Relaxed structures from a DFT study of B substituting for Si at the Σ5 (310)[001] symmetric tilt grain boundary in fluorite NiSi2

They can include metastable forms and reference structures, such as a clean host or a free molecule. Learned potentials proposed many of the starting structures, and made any amorphous part.

A periodic cell (BNi56Si111), relaxed in r2SCAN with the first 26 atoms held:
168
Lattice="5.3861 8.5162 0 -5.3861 8.5162 0 0 0 24.5604" pbc="T T T"
Ni -2.555 5.174 0.981
Ni 2.831 5.174 0.981
Si -3.897 9 1.099
Si 1.489 9.001 1.099
Si -1.43 9.138 1.162
Si 3.956 9.138 1.162
Ni 0.074 2.162 1.95
Ni 0.074 10.678 1.95
Ni -0.148 6.167 22.592
Ni -0.148 14.683 22.592
Si -3.992 10.443 22.722
Si 1.394 10.443 22.722
Si -1.388 10.543 22.737
Si 3.998 10.544 22.737
Si -1.474 4.523 23.595
Si -1.474 13.039 23.595
Si 1.407 4.787 23.678
Ni -2.56 8.873 23.684
Ni 2.826 8.874 23.684
Si 1.407 13.303 23.678
Ni -4.142 7.049 24.383
Si -1.248 7.027 24.362
Ni 1.244 7.049 24.383
Si 4.138 7.027 24.362
Si 0.133 2.947 24.469
Si 0.133 11.463 24.469
Si -3.951 6.65 2.035
Si 1.436 6.65 2.036
Si -1.3 6.666 2.146
Si 4.089 6.665 2.145
Si -1.289 3.997 2.638
Si 1.466 4.003 2.646
Si -1.292 12.513 2.641
Si 1.469 12.518 2.648
Ni -2.609 8.319 3.03
Ni 2.783 8.319 3.028
Ni 0.085 5.728 3.664
Si -3.975 10.024 3.704
Si -1.249 10.032 3.724
Si 1.417 10.027 3.696
Si 4.144 10.027 3.731
Ni 0.087 14.242 3.663
Ni -2.617 11.738 4.517
Ni 2.78 11.736 4.515
Si -3.981 7.426 4.602
Si -1.242 7.445 4.641
Si 1.408 7.428 4.596
Si 4.148 7.447 4.641
Si -1.272 4.894 5.346
Si 1.433 4.894 5.346
Si -1.274 13.41 5.341
Si 1.438 13.405 5.341
Ni 0.102 9.152 5.441
Ni 0.101 0.631 5.464
Si -1.271 2.339 6.23
Si 1.456 2.34 6.236
Si -1.271 10.852 6.22
Si 1.459 10.853 6.229
Ni -2.626 6.575 6.29
Ni 2.766 6.581 6.283
Ni 0.079 4.05 7.034
Ni 0.083 12.554 7.011
Si -1.26 8.286 7.122
Si 1.429 8.29 7.129
Si 4.126 8.28 7.15
Si -3.96 8.277 7.151
Si 1.416 5.718 7.947
Ni -2.571 9.973 7.942
Ni 2.806 9.979 7.945
Si -1.256 14.224 7.942
Si -1.28 5.709 7.959
Si 1.397 14.23 7.957
Si 1.464 3.182 8.714
Si 1.444 11.701 8.72
Si -1.262 3.195 8.758
Ni 0.049 7.423 8.791
Si -1.233 11.697 8.752
Ni 0.043 15.914 8.828
Ni -2.648 4.849 9.615
Ni 2.805 4.842 9.587
Si -3.961 9.104 9.609
Si 1.431 9.115 9.623
Si 4.098 9.13 9.814
Si -1.289 9.165 9.827
Ni 0.164 2.372 10.325
Ni 0.169 10.917 10.359
Si 1.414 6.512 10.462
Si -1.398 6.614 10.453
Si -4.072 6.498 10.587
Si 4.083 6.521 10.588
Si 1.513 4.018 11.322
Si -1.425 3.762 11.399
Ni 2.613 8.144 11.408
Ni -2.811 8.178 11.405
Si 1.374 12.639 11.436
Si -1.281 12.436 11.473
B -0.063 14.105 12.02
Ni -1.237 10.034 12.109
Ni 4.122 10.024 12.091
Si -4.068 10.055 12.068
Si 1.365 10.058 12.059
Si -0.11 5.581 12.178
Ni -2.785 11.889 13.246
Si 3.943 8.019 13.335
Ni 2.572 11.861 13.259
Si -3.959 7.878 13.388
Si 1.434 7.918 13.422
Si -1.465 8.059 13.361
Ni -0.054 14.807 14.041
Ni -0.061 6.367 14.22
Si -1.432 10.386 14.315
Si 3.974 10.378 14.305
Si -4.077 10.384 14.402
Si 1.313 10.355 14.412
Si 1.29 13.034 14.849
Si -1.454 4.52 14.909
Si 1.31 4.532 14.896
Si -1.434 13.036 14.858
Ni -2.797 8.706 15.271
Ni 2.642 8.701 15.279
Ni -0.068 2.805 15.921
Si -4.162 6.973 15.904
Si -1.415 7.017 15.949
Si 4.02 6.973 15.869
Ni -0.071 11.298 15.921
Si 1.267 7.01 15.981
Ni -2.784 5.306 16.752
Ni 2.643 5.306 16.753
Si -1.411 9.603 16.844
Si 3.993 9.616 16.849
Si -4.135 9.594 16.889
Si 1.265 9.585 16.89
Si -1.43 3.645 17.581
Si 1.292 3.642 17.585
Si 1.277 12.149 17.589
Si -1.417 12.151 17.587
Ni -0.093 7.893 17.696
Ni -0.092 16.395 17.665
Si -1.46 6.197 18.468
Si 1.294 6.198 18.462
Ni -2.753 10.471 18.533
Ni 2.636 10.473 18.534
Si -1.447 14.712 18.469
Si 1.281 14.713 18.462
Ni -0.074 4.502 19.254
Ni -0.074 13.012 19.268
Si -4.121 8.757 19.36
Si -1.416 8.764 19.384
Si 1.268 8.765 19.376
Si 3.974 8.756 19.368
Si -1.395 2.827 20.185
Si 1.272 2.835 20.18
Ni -2.801 7.079 20.193
Ni 2.587 7.08 20.194
Si -1.399 11.34 20.187
Si 1.276 11.349 20.184
Ni -0.037 1.123 21.038
Si -1.435 5.363 20.957
Si 1.249 5.356 20.984
Ni -0.037 9.644 21.048
Si -1.437 13.879 20.959
Si 1.25 13.871 20.987
Ni -2.773 12.22 21.833
Ni 2.618 12.219 21.833
Si -1.418 7.944 21.87
Si 3.97 7.945 21.869
Si -4.075 7.907 22.079
Si 1.312 7.907 22.078

A periodic cell (BNi56Si111), relaxed in r2SCAN with the first 26 atoms held:
168
Lattice="5.3861 8.5162 0 -5.3861 8.5162 0 0 0 24.5604" pbc="T T T"
Ni -2.555 5.174 0.981
Ni 2.831 5.174 0.981
Si -3.897 9 1.099
Si 1.489 9.001 1.099
Si -1.43 9.138 1.162
Si 3.956 9.138 1.162
Ni 0.074 2.162 1.95
Ni 0.074 10.678 1.95
Ni -0.148 6.167 22.592
Ni -0.148 14.683 22.592
Si -3.992 10.443 22.722
Si 1.394 10.443 22.722
Si -1.388 10.543 22.737
Si 3.998 10.544 22.737
Si -1.474 4.523 23.595
Si -1.474 13.039 23.595
Si 1.407 4.787 23.678
Ni -2.56 8.873 23.684
Ni 2.826 8.874 23.684
Si 1.407 13.303 23.678
Ni -4.142 7.049 24.383
Si -1.248 7.027 24.362
Ni 1.244 7.049 24.383
Si 4.138 7.027 24.362
Si 0.133 2.947 24.469
Si 0.133 11.463 24.469
Si -3.953 6.647 2.033
Si 1.432 6.646 2.035
Si -1.297 6.661 2.145
Si 4.086 6.664 2.144
Si -1.293 3.992 2.638
Si 1.467 3.997 2.646
Si -1.294 12.508 2.638
Si 1.467 12.514 2.646
Ni -2.607 8.314 3.025
Ni 2.777 8.313 3.029
Ni 0.084 5.718 3.666
Si -3.976 10.017 3.699
Si -1.246 10.022 3.724
Si 1.41 10.018 3.698
Si 4.14 10.021 3.724
Ni 0.082 14.237 3.659
Ni -2.615 11.726 4.514
Ni 2.774 11.726 4.514
Si -3.982 7.419 4.593
Si -1.245 7.437 4.637
Si 1.403 7.418 4.598
Si 4.139 7.434 4.64
Si -1.274 4.879 5.344
Si 1.429 4.874 5.344
Si -1.277 13.398 5.336
Si 1.43 13.395 5.333
Ni 0.098 0.62 5.447
Ni 0.097 9.14 5.447
Si -1.277 2.319 6.222
Si 1.455 2.318 6.23
Si -1.282 10.835 6.225
Si 1.456 10.838 6.226
Ni -2.63 6.564 6.277
Ni 2.754 6.562 6.289
Ni 0.08 4.015 7.026
Ni 0.077 12.54 7.008
Si -3.966 8.272 7.143
Si -1.271 8.272 7.124
Si 1.418 8.272 7.136
Si 4.12 8.271 7.126
Si -1.27 5.688 7.93
Si 1.395 5.692 7.946
Ni -2.587 9.955 7.948
Ni 2.804 9.959 7.946
Si -1.272 14.197 7.938
Si 1.396 14.216 7.931
Si 1.434 3.142 8.735
Si -1.251 11.683 8.736
Si 1.439 11.68 8.705
Si -1.248 3.164 8.753
Ni 0.028 7.397 8.795
Ni 0.038 15.909 8.793
Ni -2.618 4.832 9.575
Ni 2.766 4.809 9.59
Si 1.408 9.094 9.611
Si -3.972 9.105 9.653
Si -1.325 9.138 9.845
Si 4.079 9.127 9.821
Ni 0.148 10.876 10.331
Ni 0.146 2.341 10.371
Si -4.007 6.511 10.489
Si 1.382 6.489 10.474
Si -1.414 6.617 10.475
Si 3.987 6.591 10.458
Si 1.469 12.526 11.326
Si -1.414 3.75 11.406
Si 1.47 3.976 11.355
Ni 2.557 8.159 11.411
Ni -2.851 8.19 11.452
Si -1.428 12.227 11.464
Ni -1.199 9.986 12.142
Si 1.281 10.024 12.086
Ni 4.099 9.998 12.12
Si -0.131 5.583 12.2
Si -0.146 14.083 12.208
Si -4.298 10.064 12.36
Ni -2.921 11.8 13.324
Ni 2.562 11.875 13.269
Si 1.423 7.906 13.443
Si -1.49 8.044 13.388
Si 3.897 8.034 13.378
Si -3.973 7.951 13.492
Ni -0.07 6.365 14.239
Ni -0.082 14.876 14.243
Si -1.51 10.388 14.337
Si 3.99 10.399 14.302
Si 1.306 10.386 14.422
B -3.9 10.32 14.498
Si -1.432 4.506 14.906
Si 1.296 4.514 14.919
Si -1.489 13.035 14.927
Si 1.294 13.045 14.907
Ni -2.774 8.727 15.295
Ni 2.613 8.731 15.296
Ni 0.015 2.764 15.839
Ni -0.097 11.314 15.922
Si -4.12 7.014 15.989
Si -1.41 7.029 15.967
Si 1.256 7.016 15.994
Si 3.972 7.027 15.976
Ni -2.75 5.299 16.766
Ni 2.617 5.322 16.795
Si -4.125 9.626 16.82
Si 4.023 9.631 16.825
Si -1.4 9.612 16.862
Si 1.245 9.605 16.896
Si -1.381 3.626 17.541
Si 1.281 3.635 17.574
Si -1.426 12.167 17.598
Si 1.281 12.158 17.587
Ni -0.091 7.9 17.713
Ni -0.075 16.427 17.695
Si -1.45 6.198 18.482
Si 1.283 6.206 18.487
Ni -2.758 10.479 18.526
Ni 2.651 10.48 18.516
Si -1.443 14.729 18.486
Si 1.294 14.719 18.472
Ni -0.075 4.494 19.255
Ni -0.069 13.023 19.267
Si -4.113 8.779 19.367
Si -1.422 8.773 19.387
Si 1.28 8.775 19.376
Si 3.978 8.772 19.38
Si -1.395 2.828 20.184
Si 1.272 2.834 20.18
Ni -2.799 7.087 20.201
Ni 2.591 7.089 20.203
Si -1.397 11.348 20.183
Si 1.283 11.356 20.175
Ni -0.036 1.129 21.05
Si -1.436 5.362 20.957
Si 1.251 5.356 20.984
Ni -0.033 9.652 21.042
Si -1.435 13.881 20.962
Si 1.254 13.875 20.991
Ni -2.771 12.219 21.831
Ni 2.617 12.219 21.834
Si -1.412 7.95 21.872
Si 3.974 7.948 21.875
Si -4.076 7.909 22.077
Si 1.312 7.91 22.081

A periodic cell (BNi56Si111), relaxed in r2SCAN with the first 26 atoms held:
168
Lattice="5.3861 8.5162 0 -5.3861 8.5162 0 0 0 24.5604" pbc="T T T"
Ni -2.555 5.174 0.981
Ni 2.831 5.174 0.981
Si -3.897 9 1.099
Si 1.489 9.001 1.099
Si -1.43 9.138 1.162
Si 3.956 9.138 1.162
Ni 0.074 2.162 1.95
Ni 0.074 10.678 1.95
Ni -0.148 6.167 22.592
Ni -0.148 14.683 22.592
Si -3.992 10.443 22.722
Si 1.394 10.443 22.722
Si -1.388 10.543 22.737
Si 3.998 10.544 22.737
Si -1.474 4.523 23.595
Si -1.474 13.039 23.595
Si 1.407 4.787 23.678
Ni -2.56 8.873 23.684
Ni 2.826 8.874 23.684
Si 1.407 13.303 23.678
Ni -4.142 7.049 24.383
Si -1.248 7.027 24.362
Ni 1.244 7.049 24.383
Si 4.138 7.027 24.362
Si 0.133 2.947 24.469
Si 0.133 11.463 24.469
Si -3.947 6.644 2.03
Si 1.431 6.637 2.039
Si -1.283 6.645 2.147
Si 4.095 6.654 2.14
Si -1.29 3.982 2.638
Si 1.474 3.986 2.646
Si -1.293 12.498 2.636
Si 1.479 12.503 2.643
Ni -2.596 8.3 3.023
Ni 2.782 8.3 3.027
Ni 0.094 14.219 3.645
Ni 0.092 5.693 3.682
Si -3.969 10 3.697
Si -1.235 10.002 3.725
Si 1.415 10.003 3.695
Si 4.152 10 3.728
Ni -2.607 11.703 4.506
Ni 2.787 11.704 4.514
Si -3.965 7.392 4.59
Si -1.236 7.418 4.636
Si 1.417 7.394 4.598
Si 4.153 7.411 4.629
Si -1.258 13.368 5.318
Si 1.441 13.373 5.321
Ni 0.115 0.587 5.443
Si -1.255 4.841 5.364
Si 1.439 4.835 5.36
Ni 0.109 9.116 5.449
Si -1.259 2.284 6.223
Si -3.913 10.798 6.231
Si -1.276 10.808 6.22
Si 1.479 10.806 6.225
Ni -2.615 6.535 6.272
Ni 2.781 6.525 6.268
Ni 0.092 12.51 6.989
Ni 0.102 3.954 7.062
Si -1.256 8.236 7.125
Si 1.447 8.23 7.116
Si 4.146 8.224 7.12
Si -3.951 8.241 7.152
Si -1.244 5.646 7.913
Si 1.431 5.639 7.928
Ni -2.577 9.918 7.941
Ni 2.833 9.91 7.939
Si -1.259 14.156 7.931
Si 1.422 14.171 7.925
Si -1.234 11.641 8.716
Si 1.472 11.646 8.672
Si -1.195 3.072 8.811
Si 1.429 3.055 8.817
Ni 0.074 7.344 8.764
Ni 0.06 15.861 8.793
Ni -2.574 4.776 9.552
Ni 2.779 4.753 9.572
Si 1.425 9.037 9.596
Si -3.921 9.047 9.695
Si -1.273 9.1 9.811
Si 4.089 9.068 9.809
Ni 0.184 10.858 10.297
Si -1.318 6.519 10.434
Si 4.005 6.527 10.449
Ni 0.177 2.212 10.514
Si 1.393 6.395 10.469
Si -3.946 6.482 10.467
Si 1.475 12.527 11.307
Si -1.404 3.754 11.396
Si 1.521 3.856 11.411
Ni -2.662 8.073 11.376
Ni 2.558 8.059 11.402
Si -1.363 12.225 11.414
Si 1.405 10.034 12.013
Ni 3.832 10.042 12.021
Ni -1.048 9.954 12.145
Si -0.076 5.524 12.216
Si -0.091 14.1 12.202
B 0.257 1.16 12.688
Si -4.037 8.013 13.3
Si 3.955 8.045 13.329
Ni 2.55 11.902 13.283
Si 1.399 7.922 13.418
Si -1.519 8.071 13.379
Ni -2.671 12.083 13.352
Ni -0.095 6.38 14.234
Si -4.072 10.525 14.216
Ni -0.042 14.889 14.237
Si -1.448 10.444 14.291
Si 4.005 10.445 14.265
Si 1.235 10.388 14.364
Si -1.467 4.556 14.907
Si 1.319 4.586 14.933
Si 1.29 13.064 14.912
Si -1.408 13.1 14.99
Ni -2.816 8.804 15.229
Ni 2.636 8.764 15.241
Ni -0.07 2.863 15.908
Si -1.45 7.09 15.933
Si 3.985 7.058 15.948
Si -4.126 7.089 15.955
Si 1.261 7.056 15.969
Ni -0.072 11.331 15.95
Ni -2.782 5.361 16.762
Ni 2.623 5.368 16.806
Si -1.427 9.647 16.827
Si -4.153 9.66 16.831
Si 3.992 9.667 16.824
Si 1.265 9.627 16.874
Si -1.429 3.687 17.578
Si 1.277 3.681 17.589
Si -1.431 12.19 17.595
Si 1.286 12.188 17.595
Ni -0.103 7.932 17.676
Ni -0.096 16.459 17.686
Si -1.455 6.23 18.469
Si 1.27 6.238 18.483
Si 3.941 6.244 18.495
Ni -2.769 10.503 18.517
Ni 2.641 10.504 18.526
Si 1.271 14.755 18.464
Ni -0.084 4.526 19.267
Ni -0.077 13.042 19.267
Si -4.119 8.797 19.359
Si -1.428 8.795 19.369
Si 1.266 8.795 19.36
Si 3.966 8.794 19.382
Si -1.395 2.842 20.187
Si 1.263 2.852 20.178
Ni -2.804 7.104 20.19
Ni 2.579 7.112 20.203
Si -1.4 11.36 20.181
Si 1.27 11.37 20.18
Ni -0.036 1.138 21.048
Si -1.446 5.38 20.96
Si 1.25 5.372 20.987
Ni -0.041 9.656 21.038
Si -1.446 13.896 20.962
Si 1.254 13.887 20.987
Ni -2.774 12.225 21.829
Ni 2.614 12.225 21.834
Si -1.414 7.953 21.868
Si 3.973 7.955 21.873
Si -4.078 7.915 22.078
Si 1.305 7.916 22.082

A periodic cell (BNi56Si111), relaxed in r2SCAN with the first 26 atoms held:
168
Lattice="5.3861 8.5162 0 -5.3861 8.5162 0 0 0 24.5604" pbc="T T T"
Ni -2.555 5.174 0.981
Ni 2.831 5.174 0.981
Si -3.897 9 1.099
Si 1.489 9.001 1.099
Si -1.43 9.138 1.162
Si 3.956 9.138 1.162
Ni 0.074 2.162 1.95
Ni 0.074 10.678 1.95
Ni -0.148 6.167 22.592
Ni -0.148 14.683 22.592
Si -3.992 10.443 22.722
Si 1.394 10.443 22.722
Si -1.388 10.543 22.737
Si 3.998 10.544 22.737
Si -1.474 4.523 23.595
Si -1.474 13.039 23.595
Si 1.407 4.787 23.678
Ni -2.56 8.873 23.684
Ni 2.826 8.874 23.684
Si 1.407 13.303 23.678
Ni -4.142 7.049 24.383
Si -1.248 7.027 24.362
Ni 1.244 7.049 24.383
Si 4.138 7.027 24.362
Si 0.133 2.947 24.469
Si 0.133 11.463 24.469
Si -3.949 6.648 2.033
Si 1.436 6.648 2.032
Si -1.296 6.663 2.142
Si 4.09 6.661 2.143
Si -1.29 3.992 2.636
Si 1.471 3.997 2.644
Si -1.289 12.508 2.636
Si 1.469 12.514 2.643
Ni -2.602 8.315 3.027
Ni 2.781 8.312 3.026
Ni 0.088 5.72 3.656
Si -3.97 10.02 3.695
Si -1.238 10.02 3.727
Si 1.416 10.018 3.695
Si 4.142 10.022 3.722
Ni 0.089 14.236 3.656
Ni -2.604 11.725 4.513
Ni 2.775 11.726 4.507
Si -3.977 7.419 4.592
Si -1.235 7.438 4.636
Si 1.412 7.414 4.595
Si 4.148 7.435 4.633
Si -1.272 4.881 5.33
Si 1.439 4.878 5.329
Si -1.262 13.395 5.336
Si 1.438 13.394 5.332
Ni 0.102 0.625 5.438
Ni 0.113 9.139 5.451
Si -1.272 2.322 6.218
Si 1.463 2.321 6.227
Si -1.266 10.837 6.222
Si 1.473 10.838 6.233
Ni -2.62 6.564 6.275
Ni 2.771 6.559 6.278
Ni 0.08 4.024 6.995
Ni 0.096 12.541 7.014
Si -3.957 8.272 7.123
Si -1.256 8.264 7.124
Si 1.444 8.27 7.134
Si 4.13 8.271 7.119
Si -1.259 5.689 7.931
Si 1.41 5.682 7.926
Ni -2.577 9.95 7.938
Si -1.265 14.194 7.936
Si 1.423 14.211 7.939
Ni 2.826 9.961 7.957
Si 1.447 3.165 8.702
Si -1.233 11.671 8.732
Si 1.456 11.678 8.718
Si -1.199 3.159 8.762
Ni 0.06 7.384 8.781
Ni 0.049 15.913 8.78
Ni -2.581 4.818 9.588
Ni 2.76 4.794 9.572
Si -3.951 9.076 9.622
Si 1.424 9.08 9.61
Si -1.275 9.114 9.795
Si 4.124 9.159 9.829
Ni 0.161 10.871 10.347
Ni 0.237 2.384 10.376
Si 4.002 6.578 10.429
Si 1.398 6.45 10.466
Si -3.983 6.498 10.464
Si -1.271 6.503 10.52
B 1.664 3.942 11.275
Si 1.485 12.534 11.337
Si -1.389 3.769 11.416
Ni -2.735 8.104 11.402
Ni 2.58 8.122 11.398
Si -1.531 12.262 11.383
Si 1.423 10.061 12.038
Ni 3.974 10.055 12.034
Si -3.764 10.208 11.97
Ni -1.329 10.035 12.077
Si 0.278 5.231 12.219
Si -0.16 14.053 12.187
Ni -2.828 11.922 13.308
Ni 2.558 11.879 13.296
Si 1.406 7.902 13.411
Si -3.976 7.954 13.393
Si -1.443 8.014 13.36
Si 3.908 8.059 13.364
Ni -0.032 6.299 14.188
Ni -0.071 14.886 14.215
Si -4.143 10.336 14.333
Si -1.43 10.392 14.299
Si 3.964 10.373 14.289
Si 1.257 10.354 14.39
Si -1.465 4.516 14.909
Si -1.459 13.053 14.924
Si 1.29 13.054 14.909
Si 1.298 4.516 14.96
Ni -2.763 8.721 15.265
Ni 2.598 8.722 15.281
Ni -0.072 2.791 15.921
Si -1.396 7.005 15.922
Ni -0.085 11.327 15.928
Si -4.128 7.021 15.968
Si 1.252 7.002 15.972
Si 3.973 7.023 15.953
Ni -2.764 5.318 16.77
Ni 2.622 5.315 16.794
Si -1.409 9.621 16.845
Si 3.978 9.618 16.846
Si -4.127 9.598 16.879
Si 1.246 9.609 16.891
Si -1.427 3.644 17.586
Si 1.28 3.635 17.597
Si -1.428 12.16 17.601
Si 1.28 12.162 17.591
Ni -0.098 7.898 17.686
Ni -0.094 16.417 17.695
Si -1.453 6.205 18.479
Si 1.278 6.209 18.479
Ni -2.756 10.473 18.537
Ni 2.63 10.479 18.535
Si -1.448 14.723 18.489
Si 1.283 14.723 18.472
Ni -0.078 4.5 19.264
Ni -0.072 13.019 19.268
Si -4.121 8.769 19.375
Si -1.419 8.766 19.38
Si 1.265 8.769 19.371
Si 3.968 8.771 19.383
Si -1.4 2.829 20.189
Si 1.27 2.836 20.186
Ni -2.802 7.085 20.199
Ni 2.583 7.089 20.201
Si -1.398 11.344 20.189
Si 1.272 11.354 20.187
Ni -0.039 1.129 21.048
Si -1.439 5.365 20.961
Si 1.249 5.357 20.988
Ni -0.038 9.644 21.045
Si -1.439 13.882 20.962
Si 1.251 13.873 20.99
Ni -2.771 12.221 21.834
Ni 2.615 12.22 21.836
Si -1.416 7.946 21.872
Si 3.97 7.948 21.874
Si -4.076 7.909 22.08
Si 1.31 7.91 22.082

A periodic cell (BNi56Si111), relaxed in r2SCAN with the first 26 atoms held:
168
Lattice="5.3861 8.5162 0 -5.3861 8.5162 0 0 0 24.5604" pbc="T T T"
Ni -2.555 5.174 0.981
Ni 2.831 5.174 0.981
Si -3.897 9 1.099
Si 1.489 9.001 1.099
Si -1.43 9.138 1.162
Si 3.956 9.138 1.162
Ni 0.074 2.162 1.95
Ni 0.074 10.678 1.95
Ni -0.148 6.167 22.592
Ni -0.148 14.683 22.592
Si -3.992 10.443 22.722
Si 1.394 10.443 22.722
Si -1.388 10.543 22.737
Si 3.998 10.544 22.737
Si -1.474 4.523 23.595
Si -1.474 13.039 23.595
Si 1.407 4.787 23.678
Ni -2.56 8.873 23.684
Ni 2.826 8.874 23.684
Si 1.407 13.303 23.678
Ni -4.142 7.049 24.383
Si -1.248 7.027 24.362
Ni 1.244 7.049 24.383
Si 4.138 7.027 24.362
Si 0.133 2.947 24.469
Si 0.133 11.463 24.469
Si -3.947 6.649 2.033
Si 1.438 6.649 2.034
Si -1.293 6.66 2.143
Si 4.094 6.66 2.143
Si -1.287 3.993 2.637
Si 1.473 3.997 2.645
Si -1.286 12.51 2.637
Si 1.474 12.512 2.645
Ni -2.601 8.313 3.024
Ni 2.786 8.312 3.027
Ni 0.091 5.721 3.662
Si -3.966 10.019 3.694
Si -1.237 10.019 3.723
Si 1.421 10.02 3.693
Si 4.149 10.019 3.725
Ni 0.094 14.234 3.658
Ni -2.6 11.726 4.506
Ni 2.786 11.726 4.514
Si -3.969 7.415 4.593
Si -1.236 7.439 4.635
Si 1.419 7.413 4.596
Si 4.156 7.435 4.635
Si -1.262 4.882 5.34
Si 1.45 4.878 5.331
Si -1.258 13.394 5.341
Si 1.445 13.396 5.336
Ni 0.114 0.619 5.442
Ni 0.112 9.137 5.439
Si -1.259 2.316 6.22
Si -3.91 10.833 6.221
Si -1.261 10.838 6.216
Si 1.474 10.831 6.226
Ni -2.615 6.569 6.285
Ni 2.783 6.558 6.28
Ni 0.104 4.021 7.005
Ni 0.098 12.535 7.007
Si -3.959 8.266 7.14
Si -1.242 8.269 7.127
Si 1.445 8.268 7.118
Si 4.143 8.261 7.124
Si -1.238 5.685 7.923
Si 1.433 5.687 7.931
Ni 2.828 9.939 7.942
Ni -2.563 9.956 7.941
Si 1.406 14.212 7.937
Si -1.245 14.217 7.969
Si -1.23 3.152 8.724
Si 1.473 3.169 8.709
Si -1.224 11.691 8.736
Si 1.47 11.67 8.702
Ni 0.084 7.388 8.786
Ni 0.037 15.893 8.806
Ni -2.586 4.817 9.556
Ni 2.829 4.841 9.583
Si -3.958 9.078 9.602
Si 1.446 9.09 9.609
Si 4.101 9.021 9.842
Si -1.275 9.127 9.808
Ni 0.162 2.333 10.31
B 3.909 6.704 10.337
Ni 0.179 10.868 10.326
Si 1.517 6.496 10.443
Si -1.361 6.591 10.441
Si -3.97 6.49 10.457
Si 1.502 3.994 11.302
Si 1.422 12.598 11.319
Si -1.395 3.746 11.377
Ni -2.789 8.164 11.397
Ni 2.61 8.152 11.403
Si -1.374 12.238 11.417
Si -0.431 14.334 11.938
Si -4.107 10.013 12.075
Ni -1.216 9.992 12.113
Si 1.34 10.027 12.056
Ni 4.133 10.012 12.102
Si -0.083 5.579 12.164
Ni 2.539 11.893 13.223
Ni -2.827 11.848 13.261
Si -3.941 7.881 13.408
Si 1.434 7.898 13.411
Si -1.473 8.035 13.377
Si 3.895 8.066 13.38
Ni -0.105 14.883 14.126
Ni -0.062 6.353 14.218
Si -1.439 10.382 14.315
Si 3.943 10.424 14.303
Si -4.101 10.367 14.412
Si 1.282 10.389 14.394
Si 1.261 13.063 14.84
Si -1.472 4.529 14.902
Si 1.296 4.525 14.905
Si -1.462 13.045 14.881
Ni -2.792 8.711 15.288
Ni 2.598 8.742 15.282
Ni -0.088 2.805 15.928
Si -4.171 7.002 15.944
Si 3.977 7.024 15.921
Ni -0.09 11.32 15.922
Si -1.414 7.018 15.952
Si 1.249 7.024 15.982
Ni -2.797 5.313 16.746
Ni 2.62 5.322 16.763
Si -4.146 9.601 16.895
Si -1.415 9.619 16.851
Si 1.239 9.609 16.895
Si 3.972 9.625 16.854
Si -1.445 3.653 17.586
Si 1.275 3.65 17.587
Si -1.433 12.168 17.591
Si 1.266 12.158 17.591
Ni -0.103 7.901 17.7
Ni -0.108 16.413 17.686
Si -1.47 6.202 18.467
Si 1.279 6.208 18.472
Ni -2.763 10.482 18.535
Ni 2.622 10.479 18.54
Si -1.459 14.719 18.479
Si 1.27 14.722 18.466
Ni -0.086 4.508 19.258
Ni -0.082 13.019 19.269
Si -4.127 8.767 19.369
Si -1.425 8.773 19.387
Si 1.261 8.769 19.378
Si 3.961 8.77 19.381
Si -1.402 2.831 20.187
Si 1.264 2.842 20.183
Ni -2.807 7.084 20.193
Ni 2.581 7.085 20.199
Si -1.404 11.345 20.189
Si 1.265 11.356 20.188
Ni -0.041 1.13 21.044
Si -1.442 5.368 20.961
Si 1.244 5.357 20.985
Ni -0.042 9.646 21.049
Si -1.442 13.883 20.963
Si 1.247 13.873 20.987
Ni -2.776 12.221 21.834
Ni 2.613 12.222 21.835
Si -1.42 7.944 21.87
Si 3.968 7.946 21.872
Si -4.078 7.91 22.08
Si 1.308 7.91 22.081
